Relaxed structures: amorphous Ge33Si17Se30Te20

A learned potential made each cell by melting and quenching, and DFT then relaxed it at 0 K.

A cell of the glass, with its volume free (33 Ge, 30 Se, 17 Si and 20 Te atoms), relaxed in r2SCAN+rVV10:
100
Lattice="14.2076 0 0 0 14.2076 0 0 0 14.2076" pbc="T T T"
Se 4.176 4.296 0.05
Te 11.793 1.758 0.443
Ge 5.797 6.449 0.682
Si 10.08 7.809 0.762
Si 11.074 13.592 0.752
Se 0.981 5.927 0.939
Se 7.914 8.472 0.904
Te 0.048 10.047 1.123
Se 8.806 13.126 1.106
Te 3.773 11.444 1.275
Si 2.417 4.239 1.448
Se 1.567 2.065 1.488
Ge 2.708 8.874 1.555
Ge 1.269 12.4 1.831
Te 7.673 4.955 2.565
Se 5.988 1.24 2.833
Se 11.033 7.363 2.823
Se 11.954 12.885 2.756
Te 5.129 8.109 3.076
Si 9.72 12.67 3.129
Ge 7.976 7.615 3.251
Ge 11.842 9.675 3.707
Si 2.684 4.61 3.767
Se 9.38 10.521 3.837
Te 12.934 3.768 4.227
Se 0.238 7.502 4.281
Si 6.885 14.169 4.511
Se 0.415 0.255 4.632
Ge 4.303 6.186 4.588
Te 6.137 11.81 4.554
Se 9.175 0.042 4.705
Si 5.378 2.512 4.654
Ge 6.292 4.734 4.746
Si 0.7 5.291 4.812
Te 2.04 11.001 4.812
Se 3.144 2.72 5.023
Si 13.515 1.878 5.841
Ge 11.584 6.767 5.944
Ge 1.34 8.771 6.086
Ge 8.316 11.329 6.156
Si 1.094 12.942 6.229
Se 6.065 1.112 6.345
Se 9.46 3.386 6.337
Te 7.339 8.712 6.333
Se 11.636 9.239 6.354
Si 7.818 4.911 6.597
Ge 3.429 7.369 6.58
Se 11.785 1.014 6.988
Ge 9.146 6.852 7.001
Si 0.756 4.983 7.156
Ge 4.394 11.248 7.495
Se 2.648 14.024 7.504
Se 0.624 2.704 7.59
Te 13.285 12.216 7.636
Ge 5.027 8.834 7.744
Ge 13.738 9.528 7.731
Ge 8.295 2.052 8.085
Te 13.008 6.092 8.349
Te 2.842 5.597 8.42
Te 6.414 4.12 8.586
Ge 12.382 2.825 8.705
Se 6.476 11.672 8.86
Ge 0.751 7.91 9.318
Ge 7.857 9.453 9.44
Te 2.668 10.535 9.532
Te 9.585 6.837 9.594
Se 9.469 13.101 9.572
Ge 2.268 13.11 9.719
Se 5.987 0.911 9.898
Te 5.715 7.904 10.057
Ge 14.035 13.245 10.055
Se 9.707 3.082 10.182
Se 11.601 10.247 10.313
Se 2.807 2.609 10.416
Ge 13.232 1.3 10.557
Ge 8.093 4.909 10.568
Ge 3.841 0.507 10.937
Si 7.687 13.902 10.943
Si 9.994 11.637 11.289
Ge 6.257 11.909 11.396
Si 0.922 2.273 11.721
Ge 13.27 11.587 11.726
Ge 9.081 1.442 11.874
Ge 11.421 8.036 11.925
Se 8.183 10.358 11.944
Te 0.066 7.895 11.982
Se 14.12 4.219 12.068
Ge 11.458 0.836 12.231
Ge 1.943 5.771 12.823
Ge 3.51 10.936 12.778
Si 11.438 12.72 12.812
Ge 0.913 10.315 12.852
Ge 7.727 5.144 13.173
Se 3.96 0.408 13.298
Te 3.849 8.28 13.325
Si 1.763 1.086 13.619
Te 7.64 2.569 13.683
Te 10.363 5.622 13.694
Se 0.489 13.409 13.818
Se 11.131 9.5 13.891

A cell of the glass, with its volume free (33 Ge, 30 Se, 17 Si and 20 Te atoms), relaxed in r2SCAN+rVV10:
100
Lattice="14.2662 0 0 0 14.2662 0 0 0 14.2662" pbc="T T T"
Ge 13.727 9.356 0.063
Se 8.658 3.569 0.16
Ge 1.964 9.712 0.283
Si 12.027 11.136 0.314
Se 12.808 13.321 0.57
Ge 11.822 5.787 0.77
Ge 8.776 13.07 0.781
Se 2.415 0.465 0.979
Ge 9.019 8.784 0.968
Si 2.022 2.707 1.395
Ge 9.947 11.018 1.581
Ge 5.087 12.627 1.81
Te 13.707 7.46 1.927
Te 13.83 3.079 2.032
Si 8.561 2.602 2.214
Te 10.414 0.876 2.437
Si 2.826 9.959 2.507
Te 5.352 10.169 2.52
Se 6.465 1.759 2.568
Ge 7.146 13.669 2.612
Si 3.13 13.5 2.829
Ge 8.989 7.461 3.044
Ge 10.699 5.54 3.078
Se 1.579 11.818 3.129
Se 2.947 3.506 3.344
Te 6.38 6.677 3.47
Se 2.492 8.071 3.726
Si 10.367 11.057 3.942
Ge 9.388 3.769 4.119
Se 12.49 11.844 4.127
Si 0.851 3.065 4.198
Ge 13.063 8.541 4.502
Se 10.176 8.883 4.697
Ge 8.067 0.138 4.826
Si 3.157 14.188 5.085
Te 0.762 0.709 5.236
Ge 7.753 5.25 5.207
Te 12.122 6.116 5.317
Ge 4.465 8.072 5.271
Se 11.745 1.255 5.454
Ge 14.061 4.402 5.972
Te 9.275 12.222 5.981
Se 4.512 1.443 6.088
Te 3.7 5.582 6.118
Se 3.267 12.105 6.093
Ge 9.456 2.244 6.169
Ge 11.857 13.071 6.169
Si 6.29 0.003 6.531
Se 6.668 3.85 6.832
Se 8.451 6.903 6.821
Te 0.782 8.465 6.938
Ge 12.585 2.766 7.209
Ge 1.404 5.924 7.214
Si 5.13 12.427 7.394
Se 6.09 10.409 7.647
Se 10.557 3.76 7.831
Si 7.184 5.6 8.181
Ge 13.277 12.388 8.183
Se 7.533 0.789 8.313
Te 11.635 10.213 8.366
Te 1.358 1.108 8.892
Se 5.417 6.774 9.049
Si 13.481 8.577 8.973
Si 13.183 1.56 9.163
Se 12.357 6.537 9.241
Se 11.726 14.064 9.346
Te 1.873 5.419 9.718
Te 4.414 13.196 9.766
Si 6.045 0.901 10.045
Se 4.697 2.762 10.123
Se 8.233 4.943 10.09
Ge 6.37 10.943 10.126
Si 13.786 5.324 10.62
Se 0.479 9.144 10.733
Si 6.84 6.567 10.833
Si 12.901 3.139 10.89
Te 4.048 9.55 10.981
Te 8.145 8.701 11.242
Ge 1.723 0.785 11.466
Te 1.12 12.455 11.546
Se 10.759 3.457 11.557
Se 7.435 0.831 11.807
Ge 3.847 1.916 12.228
Ge 12.785 8.302 12.173
Ge 12.645 13.258 12.228
Se 11.234 11.13 12.44
Se 5.77 5.917 12.709
Te 14.004 1.882 12.802
Se 13.937 6.065 12.759
Ge 3.101 11.244 12.899
Ge 4.909 8.119 13.069
Te 7.233 11.811 13.066
Ge 5.739 1.03 13.596
Ge 4.873 12.906 13.646
Te 2.93 3.949 13.665
Ge 7.086 9.248 13.67
Se 10.372 7.423 13.834
Ge 11.064 3.122 13.949
Ge 10.638 0.31 14.061
Se 2.918 7.526 14.144

A cell of the glass, with its volume free (33 Ge, 30 Se, 17 Si and 20 Te atoms), relaxed in r2SCAN+rVV10:
100
Lattice="14.3474 0 0 0 14.3474 0 0 0 14.3474" pbc="T T T"
Se 0.418 5.749 0.128
Ge 9.406 6.363 0.11
Si 0.111 8.048 0.103
Si 12.807 0.517 0.226
Si 0.729 14.219 0.583
Te 4.158 4.576 0.821
Te 7.116 7.7 0.81
Te 12.363 9.197 0.904
Se 9.421 4.096 1.05
Ge 2.041 8.936 1.16
Si 6.814 0.186 1.368
Se 8.928 13.714 1.463
Ge 13.536 3.502 1.649
Si 2.074 5.566 1.766
Se 6.662 2.325 2.023
Ge 4.21 11.264 2.029
Ge 2.653 1.741 2.071
Ge 10.928 7.361 2.067
Ge 1.681 11.187 2.242
Te 11.846 1.424 2.404
Se 1.147 14.308 2.821
Ge 12.047 5.214 2.9
Se 2.635 7.409 2.903
Te 5.489 13.382 3.194
Te 1.389 3.759 3.433
Se 9.323 10.868 3.363
Ge 4.792 1.719 3.507
Te 5.467 9.55 3.481
Se 13.604 6.915 3.744
Ge 10.035 8.695 4.107
Se 8.321 6.994 4.238
Te 10.489 3.862 4.688
Se 9.038 0.152 5.012
Se 13.134 11.562 4.978
Ge 11.326 0.992 5.221
Se 2.444 12.045 5.46
Ge 9.285 12.152 5.458
Si 13.986 7.057 5.951
Ge 4.789 10.154 5.973
Se 1.282 8.676 6.099
Si 0.612 10.887 6.221
Te 4.936 7.306 6.335
Ge 7.508 7.205 6.443
Ge 10.657 9.115 6.524
Si 11.382 11.384 6.503
Se 4.311 0.872 6.746
Ge 7.204 11.173 6.655
Se 0.694 5.214 6.873
Ge 10.74 5.166 6.974
Te 0.449 0.386 7.062
Si 12.009 7.275 7.137
Ge 8.405 9.191 7.538
Te 8.213 5.039 7.725
Ge 2.836 13.375 7.732
Se 11.973 3.678 8.392
Te 3.832 4.195 8.504
Se 0.378 11.015 8.485
Si 11.641 12.427 8.63
Si 4.806 1.802 8.756
Si 13.706 5.136 8.76
Te 6.248 12.35 8.807
Si 13.844 13.159 8.762
Se 7.102 1.951 8.971
Te 10.102 0.017 9.069
Ge 5.383 6.483 9.081
Se 12.93 7.244 9.22
Ge 1.301 1.707 9.551
Te 2.811 7.34 9.69
Ge 8.454 8.963 10.001
Ge 8.288 12.907 10.257
Se 11.623 10.898 10.391
Te 3.668 0.666 10.638
Se 9.943 7.261 10.749
Se 2.979 10.984 10.738
Te 0.297 4.282 10.918
Ge 2.967 4.94 11.012
Si 9.406 10.915 10.968
Te 14.23 14.23 10.976
Se 6.352 8.843 11.133
Si 7.39 2.219 11.23
Te 9.645 3.523 11.332
Ge 6.04 5.558 11.647
Si 2.568 8.97 11.669
Ge 8.54 5.888 12.098
Te 0.061 8.815 12.073
Ge 7.813 0.054 12.19
Se 5.927 3.254 12.544
Ge 3.303 12.467 12.654
Se 9.159 10.694 13.238
Ge 6.954 9.746 13.312
Se 12.614 2.495 13.352
Se 11.515 13.336 13.466
Se 5.921 14.05 13.65
Ge 3.713 8.63 13.74
Si 9.589 0.176 13.813
Ge 10.224 2.565 13.753
Ge 5.104 6.58 13.75
Ge 4.816 10.839 13.993
Se 2.011 1.558 14.062
Se 1.109 12.045 14.21

A cell of the glass, with its volume free (33 Ge, 30 Se, 17 Si and 20 Te atoms), relaxed in r2SCAN+rVV10:
100
Lattice="14.2434 0 0 0 14.2434 0 0 0 14.2434" pbc="T T T"
Se 4.047 3.305 0.073
Se 0.422 7.156 0.112
Si 11.561 10.212 0.127
Si 9.996 1.848 0.163
Te 13.444 0.074 0.266
Te 7.485 2.035 0.321
Se 11.126 3.859 0.324
Se 9.665 11.475 0.314
Ge 8.068 5.073 0.47
Ge 7.795 9.911 0.5
Te 11.223 7.839 0.921
Se 4.107 6.94 0.97
Ge 8.59 7.615 1.04
Si 3.696 13.983 1.037
Si 2.207 8.213 1.131
Se 0.654 3.614 1.403
Se 13.16 10.91 1.586
Se 2.216 12.414 1.774
Si 12.701 3.386 1.959
Se 10.199 0.606 2.085
Si 12.424 1.088 2.342
Te 6.229 10.669 2.509
Te 6.419 4.599 2.673
Se 4.483 0.552 3.021
Ge 4.84 6.653 3.224
Se 1.945 8.832 3.263
Ge 12.25 9.489 3.402
Te 8.815 7.711 3.722
Te 12.196 5.075 3.766
Si 2.909 13.254 3.786
Ge 1.199 6.519 3.906
Ge 6.349 8.552 4.003
Te 10.193 11.452 4.1
Ge 13.217 0.384 4.521
Ge 8.415 5.067 4.468
Se 3.408 5.568 4.727
Ge 10.403 3.231 4.893
Se 3.671 11.452 4.938
Ge 1.371 0.358 5.006
Te 14.073 10.826 5.329
Te 7.405 1.227 5.401
Ge 0.008 3.775 5.401
Ge 12.152 12.589 5.551
Ge 2.5 2.49 5.924
Ge 6.855 12.718 5.894
Se 12.607 1.999 6.179
Ge 0.688 7.217 6.343
Ge 9.236 10.269 6.3
Se 7.034 5.511 6.427
Te 6.652 9.445 6.449
Se 10.627 4.592 6.946
Te 3.138 8.063 7.192
Te 10.892 8.383 7.153
Ge 3.221 12.106 7.211
Ge 4.367 1.256 7.303
Ge 13.456 9.096 7.272
Ge 1.371 13.713 7.273
Se 0.03 5.186 7.423
Se 8.579 12.109 7.633
Si 7.538 2.215 7.67
Si 8.533 4.305 7.716
Ge 5.288 13.223 7.821
Te 11.553 12.97 8.06
Se 2.071 1.536 8.361
Si 2.528 10.155 8.41
Se 5.543 2.855 8.672
Ge 14 12.758 8.853
Se 8.623 0.731 9.015
Ge 0.239 10.368 9.16
Ge 8.242 8.965 9.427
Se 6.285 7.226 9.657
Si 8.974 4.47 10.065
Si 5.564 12.453 10.081
Se 11.214 4.687 10.197
Se 13.088 7.394 10.217
Ge 12.973 1.675 10.477
Te 3.647 10.785 10.644
Ge 8.656 2.212 10.878
Te 7.591 11.21 11.025
Se 14.099 13.762 10.981
Te 2.59 6.888 11.114
Si 7.707 6.141 11.161
Si 13.803 9.294 11.237
Ge 4.822 8.254 11.619
Se 3.136 0.627 11.682
Te 9.359 7.924 11.827
Ge 5.426 14.167 11.8
Ge 4.675 3.796 11.95
Se 14.236 3.156 12.017
Ge 11.742 6.302 11.975
Te 10.594 0.867 12.128
Ge 6.57 2.095 12.079
Se 12.099 10.597 12.143
Si 1.246 8.413 12.611
Se 6.275 5.69 12.918
Ge 5.923 10.369 13.08
Si 2.891 1.416 13.801
Se 2.506 9.898 13.836
Si 0.628 2.08 13.911
Te 5.816 13.011 14.153

A cell of the glass, with its volume free (33 Ge, 30 Se, 17 Si and 20 Te atoms), relaxed in r2SCAN+rVV10:
100
Lattice="14.2205 0 0 0 14.2205 0 0 0 14.2205" pbc="T T T"
Ge 3.012 2.562 0.304
Ge 0.145 5.801 0.661
Se 11 2.39 0.759
Se 4.873 4.292 0.839
Se 11.954 6.069 1.209
Ge 1.844 12.926 1.34
Ge 2.073 7.252 1.546
Te 0.659 3.371 1.643
Te 4.474 0.236 2.153
Ge 3.778 5.709 2.421
Te 14.206 10.359 2.547
Se 3.889 10.225 2.56
Se 7.411 11.896 2.682
Te 0.134 0.028 3.128
Se 7.8 3.112 3.119
Si 2.029 9.015 3.238
Se 10.155 0.081 3.283
Ge 2.415 3.985 3.485
Te 7.475 7.549 3.459
Ge 4.06 2.18 3.931
Te 12.125 3.356 3.939
Se 10.5 10.563 3.885
Si 5.845 13.122 3.894
Si 9.167 12.418 4.106
Ge 5.51 5.969 4.155
Si 8.754 1.503 4.477
Si 6.008 3.59 4.507
Ge 0.786 12.029 4.518
Ge 4.856 11.012 4.627
Ge 6.325 9.11 5.191
Se 1.375 4.829 5.449
Si 14.078 3.079 5.535
Ge 6.984 0.249 5.571
Ge 2.061 8.158 5.645
Se 12.757 8.367 5.614
Ge 0.816 0.799 5.714
Si 10.354 2.745 5.682
Se 3.398 0.828 5.785
Ge 4.524 7.483 5.83
Si 11.604 10.254 5.883
Se 12.952 12.226 6.146
Se 8.527 12.725 6.251
Te 9.431 4.957 6.391
Te 2.983 10.572 6.528
Se 6.1 3.496 6.774
Ge 7.757 9.556 7.219
Se 11.341 1.489 7.34
Ge 5.482 1.187 7.443
Si 12.915 3.169 7.545
Ge 11.643 5.283 7.725
Ge 12.356 7.675 8.007
Te 10.186 10.246 7.981
Ge 5.185 7.601 8.187
Se 7.57 7.478 8.345
Se 6.321 11.256 8.33
Si 13.954 12.077 8.304
Te 0.294 6.172 8.448
Se 1.81 13.04 8.455
Te 0.726 2.637 9.047
Ge 4.21 9.805 8.989
Se 13.87 10.019 9.15
Ge 2.095 7.869 9.343
Te 8.556 0.118 9.646
Te 3.905 5.802 9.585
Se 12.765 13.527 9.64
Se 8.604 4.214 9.726
Si 0.643 0.226 9.884
Ge 10.806 5.157 10.064
Ge 6.932 12.387 10.509
Se 10.385 7.394 10.933
Se 3.994 14.103 11.339
Se 5.843 2.969 11.392
Ge 13.235 10.94 11.488
Se 8.753 11.042 11.521
Ge 4.541 11.504 11.48
Se 12.705 2.009 11.651
Si 8.059 3.319 11.698
Ge 1.143 7.613 11.701
Se 6.665 7.855 11.764
Ge 12.298 4.357 11.909
Si 1.723 13.794 11.932
Ge 9.005 1.167 11.992
Te 2.355 3.709 12.122
Ge 0.33 5.396 12.414
Te 1.637 11.323 12.368
Ge 4.519 5.459 12.496
Si 8.76 7.212 12.471
Te 13.303 8.607 12.887
Si 7.38 9.724 12.879
Si 11.14 1.127 13.051
Ge 5.111 1.301 13.122
Te 3.176 7.851 13.436
Te 8.573 4.957 13.747
Se 5.729 10.954 13.743
Te 11.632 13.022 13.786
Te 7.59 0.214 13.94
Se 0.998 0.473 13.871
Si 11.157 4.461 14.034
Ge 9.072 12.094 13.992
Se 9.01 8.736 14.188

A cell of the glass, with its volume free (33 Ge, 30 Se, 17 Si and 20 Te atoms), relaxed in r2SCAN+rVV10:
100
Lattice="14.2103 0 0 0 14.2103 0 0 0 14.2103" pbc="T T T"
Ge 11.138 12.767 0.379
Ge 0.134 0.352 0.516
Ge 6.657 0.277 0.555
Ge 14.176 4.285 0.681
Ge 14.056 6.734 0.678
Si 1.445 8.518 0.751
Ge 2.494 1.246 0.996
Si 2.3 3.74 1.035
Te 14.018 10.479 1.28
Se 10.716 0.799 1.408
Ge 9.111 8.24 1.402
Si 11.345 9.438 1.393
Se 7.038 12.416 1.818
Si 3.901 6.19 1.918
Se 6.166 2.008 2.204
Te 10.308 5.889 2.204
Si 12.843 1.049 2.315
Ge 12.431 7.491 2.359
Se 3.066 8.325 2.359
Se 6.062 6.31 2.626
Te 10.746 11.474 2.823
Te 13.36 3.422 3.039
Se 2.752 4.617 3.133
Se 2.875 0.388 3.244
Si 5.085 0.703 3.718
Si 6.148 12.781 3.881
Se 1.435 11.351 3.98
Se 4.844 10.886 4.107
Ge 6.1 4.367 4.218
Te 7.826 8.649 4.256
Te 9.329 2.17 4.425
Ge 13.459 10.326 4.4
Te 13.003 14.166 4.612
Ge 9.431 6.566 4.681
Te 13.653 7.309 4.736
Ge 9.311 10.68 4.98
Si 3.042 11.175 5.545
Ge 8.484 4.363 5.634
Se 2.024 2.766 5.727
Te 7.931 12.76 5.73
Si 11.329 1.436 5.801
Se 5.653 1.573 5.812
Ge 11.314 7.659 5.906
Se 4.856 5.253 6.276
Si 4.107 3.076 6.546
Se 12.419 3.297 6.543
Ge 10.81 9.908 6.82
Te 2.746 9.042 6.911
Se 3.215 12.989 6.901
Te 13.121 11.124 6.959
Ge 10.443 4.353 7.329
Se 7.751 7.038 7.699
Te 10.866 0.079 7.921
Ge 6.903 4.716 7.879
Si 1.745 2.689 7.965
Se 11.61 6.421 7.997
Ge 5.008 9.913 8.317
Se 0.543 0.87 8.522
Ge 0.381 9.188 8.535
Se 3.881 2.755 8.774
Se 0.55 4.447 8.797
Si 3.548 11.862 8.903
Ge 9.867 9.487 9.107
Se 9.731 3.284 9.443
Ge 9.505 7.033 9.368
Si 11.577 1.852 9.609
Si 13.845 2.586 9.776
Te 1.083 11.548 9.757
Te 7.801 10.811 9.855
Se 4.574 8.226 10.087
Se 4.193 13.694 10.099
Se 11.619 10.46 10.515
Te 6.355 4.987 10.601
Ge 9.837 12.389 10.772
Se 7.508 0.914 11.044
Te 1.032 7.51 11.212
Ge 9.247 5.249 11.415
Te 12.17 5.171 11.629
Te 11.803 0.36 11.658
Se 0.787 2.505 11.755
Si 6.572 2.798 11.878
Si 4.584 9.072 12.192
Ge 3.746 12.769 12.235
Se 4.373 2.354 12.332
Ge 1.624 11.48 12.327
Se 5.524 11.127 12.579
Ge 13.071 7.393 12.712
Te 9.211 7.939 12.751
Ge 2.268 9.151 12.796
Ge 11.421 9.354 12.938
Si 13.267 1.898 13.138
Ge 8.738 0.889 13.243
Se 9.218 12.151 13.19
Ge 13.723 12.341 13.499
Se 5.725 7.684 13.598
Te 8.088 3.617 13.741
Ge 4.355 0.415 13.763
Ge 11.884 3.745 13.948
Se 3.632 5.243 14.063
Ge 7.331 9.451 14.158
